Relaxed structures: Fm-3m SrS(100) on P21/c La2SiO5(010)

10 cells of SrS(100) on 3 of La2SiO5(010), with [01-3] along [101]; the film is strained by +3.4% and −1.4% in the plane and −0.1% along its normal. The learned potential PET-MAD placed the film on the substrate, for up to three pairs of terminations. DFT then relaxed up to 6 Å on each side of the interface, with the rest of the substrate held and the rest of the film rigid, and the same atoms of each slab alone.

The interface (60 La, 150 O, 60 S, 30 Si and 60 Sr atoms), relaxed in r2SCAN+rVV10:
360
Lattice="4.0497 8.7938 0 -16.9854 8.7938 0 0 0 50.4" pbc="T T F"
O -0.281 3.738 7.539
O -10.254 12.532 7.539
O -3.242 12.532 7.539
O -0.182 1.078 8.325
O -12.997 7.808 8.335
O -5.986 7.808 8.335
O 1.026 7.808 8.335
O -10.156 9.871 8.325
O -3.144 9.871 8.325
La -15.125 8.633 8.382
La -8.114 8.633 8.382
La -1.102 8.633 8.382
La -6.093 5.48 8.586
La 0.918 5.48 8.586
La -9.056 14.274 8.586
Si -0.38 2.646 8.693
Si -10.353 11.44 8.693
Si -3.342 11.44 8.693
O -8.259 6.298 8.771
O -1.247 6.297 8.771
O -11.221 15.091 8.771
O -3.746 5.423 9.123
O -13.719 14.217 9.123
O -6.708 14.217 9.123
O -1.72 2.622 9.692
O -11.694 11.416 9.692
O -4.682 11.416 9.692
O 0.806 3.132 9.751
Si -9.469 6.111 9.84
Si -2.457 6.111 9.84
O -9.168 11.926 9.751
O -2.156 11.926 9.751
Si -12.431 14.904 9.84
La -11.827 8.936 10.018
La -4.815 8.936 10.018
La 2.197 8.936 10.018
O -14.19 9.734 10.139
O -7.178 9.734 10.139
O -0.166 9.734 10.139
O -9.674 7.703 10.253
O -2.663 7.703 10.253
O -12.636 16.497 10.253
La -3.915 3.392 10.532
La -13.889 12.186 10.532
La -6.877 12.186 10.532
O -9.116 5.214 11.14
O -2.104 5.214 11.14
O -12.078 14.008 11.14
O -5.683 5.254 11.176
O 1.329 5.254 11.176
O -8.645 14.048 11.176
La -0.475 3.397 11.898
La -10.449 12.191 11.898
La -3.437 12.191 11.898
O -13.076 7.767 12.035
O -6.064 7.767 12.035
O 0.948 7.767 12.035
O -0.666 0.999 12.059
La -15.411 8.869 12.083
La -8.399 8.869 12.083
La -1.387 8.869 12.083
O -10.639 9.793 12.059
O -3.628 9.793 12.059
Si -5.89 6.204 12.456
Si 1.122 6.204 12.456
O -15.268 11.365 12.511
O -8.256 11.365 12.511
O -1.245 11.365 12.511
Si -8.852 14.997 12.456
O -2.82 3.191 12.775
O -12.793 11.985 12.775
O -5.782 11.985 12.775
O -7.142 5.589 13.315
O -0.131 5.589 13.315
O -10.104 14.383 13.315
Si -4.097 2.626 13.619
O -11.675 6.218 13.565
O -4.664 6.218 13.565
O 2.348 6.218 13.565
Si -14.071 11.42 13.619
Si -7.059 11.42 13.619
O -9.314 7.8 13.982
O -2.303 7.8 13.982
La -11.579 8.693 13.969
La -4.567 8.693 13.969
La 2.444 8.692 13.969
O -13.874 9.844 14.027
O -6.862 9.844 14.027
O 0.149 9.844 14.027
O -12.276 16.594 13.982
La -9.478 5.372 14.189
La -2.466 5.372 14.189
La -12.44 14.166 14.189
O -4.335 3.582 14.89
O -0.83 3.582 14.929
O -14.309 12.375 14.89
O -10.803 12.375 14.929
O -7.297 12.375 14.89
O -3.792 12.375 14.929
La -5.972 5.372 15.63
La 1.04 5.372 15.63
La -8.934 14.166 15.63
O -0.394 1.05 15.791
O -12.82 7.8 15.836
O -5.808 7.8 15.836
O 1.203 7.8 15.836
La -15.085 8.693 15.85
La -8.073 8.693 15.85
La -1.062 8.693 15.85
O -10.368 9.844 15.791
O -3.356 9.844 15.791
Si -0.591 2.627 16.2
Si -10.565 11.42 16.2
Si -3.553 11.42 16.2
O -8.17 6.218 16.254
O -1.158 6.218 16.254
O -11.132 15.012 16.254
O -10.648 5.589 16.504
O -3.636 5.59 16.504
O -13.61 14.383 16.504
O 0.674 3.204 17.066
O -9.299 11.998 17.066
O -2.288 11.998 17.066
O -1.804 2.575 17.315
O -11.778 11.369 17.315
O -4.766 11.369 17.315
Si -9.383 6.167 17.369
Si -2.371 6.167 17.369
Si -12.345 14.961 17.369
La -11.874 8.895 17.72
La -4.862 8.895 17.72
La 2.149 8.895 17.72
O -14.139 9.788 17.733
O -7.127 9.788 17.733
O -0.116 9.788 17.733
O -9.579 7.744 17.778
O -2.568 7.744 17.778
O -12.541 16.538 17.778
La -4.002 3.422 17.939
La -13.975 12.216 17.939
La -6.964 12.216 17.939
O -9.144 5.212 18.641
O -2.132 5.212 18.641
O -12.106 14.006 18.641
O -5.638 5.212 18.68
O 1.373 5.212 18.68
O -8.6 14.006 18.68
La -0.496 3.422 19.381
La -10.47 12.216 19.381
La -3.458 12.216 19.381
O -13.085 7.744 19.542
O -6.073 7.744 19.542
O 0.938 7.744 19.542
O -0.659 0.994 19.587
La -15.38 8.895 19.601
La -8.368 8.895 19.601
La -1.357 8.895 19.601
O -10.633 9.788 19.587
O -3.622 9.788 19.587
Si -5.877 6.167 19.951
Si 1.135 6.167 19.951
O -15.284 11.369 20.005
O -8.272 11.369 20.005
O -1.26 11.369 20.005
Si -8.839 14.961 19.951
O -2.831 3.204 20.255
O -12.805 11.998 20.255
O -5.793 11.998 20.255
O -7.15 5.565 20.791
O -0.113 5.564 20.827
O -10.086 14.327 20.815
O 2.365 6.213 21.008
Si -4.086 2.588 21.115
O -11.683 6.228 21.058
O -4.686 6.228 21.072
Si -14.067 11.429 21.139
Si -7.05 11.409 21.12
O -12.171 16.56 21.403
O -2.328 7.81 21.5
O -9.354 7.879 21.484
La 2.489 8.646 21.511
La -11.543 8.743 21.519
La -4.547 8.734 21.522
O 0.163 9.82 21.531
La -9.493 5.437 21.628
La -2.497 5.371 21.647
O -6.86 9.848 21.557
O -13.885 9.885 21.64
La -12.437 14.191 21.642
O -4.354 3.529 22.39
O -14.246 12.438 22.408
O -7.266 12.366 22.395
O -1.006 3.514 22.49
O -10.896 12.35 22.642
O -3.897 12.459 22.643
La -6.029 5.435 23.063
La 1.017 5.443 23.052
La -8.994 14.071 23.056
O -0.23 1.062 23.294
O 1.026 7.832 23.285
O -12.807 7.7 23.368
O -5.753 7.852 23.397
O -10.29 9.899 23.446
O -3.243 9.954 23.366
La -15.092 8.484 23.452
La -1.122 8.637 23.507
O -13.716 15.345 23.463
O -8.216 6.384 23.562
La -8.032 8.816 23.558
Si -0.534 2.626 23.749
O -1.209 6.152 23.732
O -3.725 5.583 23.863
Si -3.461 11.51 23.876
O -11.289 14.778 23.94
O -10.687 5.624 23.985
Si -10.51 11.467 23.958
O 0.718 3.403 24.443
O -6.238 3.447 24.625
O -9.161 12.167 24.596
Si -9.343 6.206 24.737
Si -12.713 15.064 24.733
Si -2.455 6.049 24.797
O -1.616 2.361 24.959
La -3.861 3.203 25.02
La -14.05 11.778 25.035
La 2.25 8.774 25.106
O -11.692 11.247 25.094
O -4.543 11.292 25.076
La -11.796 8.752 25.203
La -6.703 12.155 25.192
O -2.692 7.553 25.344
O -9.601 7.708 25.306
La -4.729 8.851 25.292
O -14.036 9.503 25.258
O 0.046 9.661 25.31
O -6.848 9.881 25.286
O -12.481 16.509 25.454
O -13.57 14.011 25.61
O -2.384 4.931 25.939
O -8.917 5.198 25.878
Sr -7.285 3.798 27.186
Sr -1.008 3.347 27.492
S -6.334 6.927 27.482
Sr -15.343 8.401 27.558
Sr -9.37 7.111 27.786
S -12.373 7.677 27.791
Sr -0.468 9.2 27.803
S -14.977 11.533 27.801
S -4.231 3.376 27.86
S -0.385 6.25 27.95
Sr -3.401 6.38 27.877
S 2.629 8.922 27.893
S -3.472 9.572 27.879
S -9.314 10.357 27.923
Sr 2.475 5.772 27.964
Sr -6.494 9.825 28.128
Sr -12.015 11.191 28.057
S -6.183 12.712 28.055
Sr -8.923 13.477 28.106
S -11.639 14.11 28.08
S -1.041 3.077 30.758
Sr -4.022 3.427 30.833
S -6.981 3.877 30.822
S -3.588 6.502 30.843
Sr -6.527 6.835 30.846
S -9.49 7.322 30.803
S -15.399 8.369 30.791
S 2.333 5.693 30.914
Sr -0.615 6.117 30.878
Sr -12.466 7.845 30.851
Sr 2.657 8.826 30.852
S -0.32 9.194 30.862
Sr -3.268 9.626 30.859
Sr -9.196 10.414 30.918
S -12.129 10.929 30.907
Sr -15.1 11.407 30.854
Sr -5.839 13.044 30.93
S -6.255 9.927 30.967
S -8.798 13.551 30.953
Sr -11.736 14.118 30.96
Sr -1.032 3.008 33.873
S -3.985 3.448 33.873
Sr -6.938 3.888 33.873
Sr 2.286 5.646 33.873
S -0.666 6.086 33.873
Sr -3.619 6.526 33.873
S -6.572 6.965 33.873
Sr -9.525 7.405 33.873
S -12.477 7.845 33.873
Sr -15.43 8.284 33.873
S 2.652 8.724 33.873
Sr -0.301 9.164 33.873
S -3.254 9.604 33.873
Sr -6.206 10.043 33.873
S -9.159 10.483 33.873
Sr -12.112 10.923 33.873
S -15.065 11.362 33.873
S -5.841 13.121 33.873
Sr -8.793 13.561 33.873
S -11.746 14 33.873
S -1.032 3.008 36.883
Sr -3.985 3.448 36.883
S -6.938 3.888 36.883
S 2.286 5.646 36.883
Sr -0.666 6.086 36.883
S -3.619 6.526 36.883
Sr -6.572 6.965 36.883
S -9.525 7.405 36.883
Sr -12.477 7.845 36.883
S -15.43 8.284 36.883
Sr 2.652 8.724 36.883
S -0.301 9.164 36.883
Sr -3.254 9.604 36.883
S -6.206 10.043 36.883
Sr -9.159 10.483 36.883
S -12.112 10.923 36.883
Sr -15.065 11.362 36.883
Sr -5.841 13.121 36.883
S -8.793 13.561 36.883
Sr -11.746 14 36.883
Sr -1.026 3.012 39.895
S -3.98 3.448 39.88
Sr -6.932 3.891 39.895
Sr 2.292 5.65 39.895
S -0.662 6.087 39.88
Sr -3.613 6.529 39.895
S -6.567 6.966 39.88
Sr -9.519 7.409 39.895
S -12.473 7.845 39.88
Sr -15.424 8.288 39.895
S 2.657 8.725 39.88
Sr -0.295 9.167 39.895
S -3.249 9.604 39.88
Sr -6.201 10.047 39.895
S -9.154 10.483 39.88
Sr -12.106 10.926 39.895
S -15.06 11.363 39.88
S -5.836 13.122 39.88
Sr -8.788 13.564 39.895
S -11.741 14.001 39.88
Sr -3.981 3.447 42.824
Sr -0.662 6.086 42.824
Sr -6.568 6.965 42.824
Sr -12.473 7.844 42.824
Sr 2.656 8.724 42.824
Sr -3.249 9.603 42.824
Sr -9.155 10.483 42.824
Sr -15.06 11.362 42.824
Sr -5.836 13.121 42.824
Sr -11.742 14 42.824
S -1.027 3.009 42.872
S -6.933 3.888 42.872
S 2.291 5.647 42.872
S -3.614 6.526 42.872
S -9.52 7.406 42.872
S -15.425 8.285 42.872
S -0.296 9.164 42.872
S -6.202 10.044 42.872
S -12.107 10.923 42.872
S -8.789 13.561 42.872

The strained slab of Fm-3m SrS(100) alone (60 S and 60 Sr atoms), relaxed in r2SCAN+rVV10:
120
Lattice="4.0497 8.7938 0 -16.9854 8.7938 0 0 0 28" pbc="T T F"
S -3.965 3.462 6.504
S -0.647 6.1 6.504
S -6.552 6.978 6.504
S -12.457 7.859 6.503
S 2.671 8.738 6.504
S -3.234 9.618 6.503
S -9.139 10.497 6.503
S -15.044 11.377 6.505
S -5.821 13.135 6.503
S -11.726 14.017 6.504
Sr -1.011 3.02 6.553
Sr -6.919 3.901 6.553
Sr 2.305 5.658 6.553
Sr -3.599 6.537 6.553
Sr -9.505 7.414 6.553
Sr -15.412 8.294 6.554
Sr -0.281 9.177 6.553
Sr -6.186 10.055 6.554
Sr -12.092 10.934 6.553
Sr -8.774 13.572 6.553
S -1.015 3.022 9.498
Sr -3.966 3.462 9.483
S -6.921 3.903 9.5
S 2.304 5.661 9.5
Sr -0.648 6.101 9.482
S -3.602 6.54 9.5
Sr -6.555 6.978 9.483
S -9.508 7.419 9.502
Sr -12.459 7.859 9.482
S -15.413 8.299 9.501
Sr 2.67 8.736 9.483
S -0.284 9.177 9.501
Sr -3.236 9.616 9.482
S -6.188 10.057 9.501
Sr -9.141 10.497 9.482
S -12.094 10.937 9.499
Sr -15.047 11.375 9.483
Sr -5.823 13.134 9.483
S -8.777 13.576 9.501
Sr -11.729 14.016 9.483
Sr -1.016 3.022 12.498
S -3.969 3.461 12.498
Sr -6.922 3.901 12.498
Sr 2.302 5.66 12.498
S -0.65 6.099 12.498
Sr -3.603 6.539 12.498
S -6.556 6.979 12.498
Sr -9.509 7.419 12.498
S -12.462 7.858 12.498
Sr -15.414 8.298 12.498
S 2.668 8.738 12.498
Sr -0.285 9.177 12.498
S -3.238 9.617 12.498
Sr -6.19 10.057 12.498
S -9.143 10.496 12.498
Sr -12.096 10.936 12.498
S -15.049 11.376 12.498
S -5.825 13.135 12.498
Sr -8.778 13.574 12.498
S -11.73 14.014 12.498
S -1.016 3.022 15.508
Sr -3.969 3.461 15.508
S -6.922 3.901 15.508
S 2.302 5.66 15.508
Sr -0.65 6.099 15.508
S -3.603 6.539 15.508
Sr -6.556 6.979 15.508
S -9.509 7.419 15.508
Sr -12.462 7.858 15.508
S -15.414 8.298 15.508
Sr 2.668 8.738 15.508
S -0.285 9.177 15.508
Sr -3.238 9.617 15.508
S -6.19 10.057 15.508
Sr -9.143 10.496 15.508
S -12.096 10.936 15.508
Sr -15.049 11.376 15.508
Sr -5.825 13.135 15.508
S -8.778 13.574 15.508
Sr -11.73 14.014 15.508
Sr -1.01 3.025 18.52
S -3.964 3.462 18.505
Sr -6.916 3.905 18.52
Sr 2.308 5.663 18.52
S -0.646 6.1 18.505
Sr -3.598 6.543 18.52
S -6.551 6.979 18.505
Sr -9.503 7.422 18.52
S -12.457 7.859 18.505
Sr -15.409 8.302 18.52
S 2.673 8.738 18.505
Sr -0.279 9.181 18.52
S -3.233 9.618 18.505
Sr -6.185 10.06 18.52
S -9.138 10.497 18.505
Sr -12.09 10.94 18.52
S -15.044 11.376 18.505
S -5.82 13.135 18.505
Sr -8.772 13.578 18.52
S -11.725 14.015 18.505
Sr -3.965 3.461 21.449
Sr -0.646 6.099 21.449
Sr -6.552 6.978 21.449
Sr -12.457 7.858 21.449
Sr 2.672 8.737 21.449
Sr -3.233 9.617 21.449
Sr -9.139 10.496 21.449
Sr -15.044 11.375 21.449
Sr -5.82 13.134 21.449
Sr -11.726 14.014 21.449
S -1.011 3.022 21.497
S -6.917 3.902 21.497
S 2.307 5.66 21.497
S -3.599 6.54 21.497
S -9.504 7.419 21.497
S -15.41 8.299 21.497
S -0.28 9.178 21.497
S -6.186 10.057 21.497
S -12.091 10.937 21.497
S -8.773 13.575 21.497
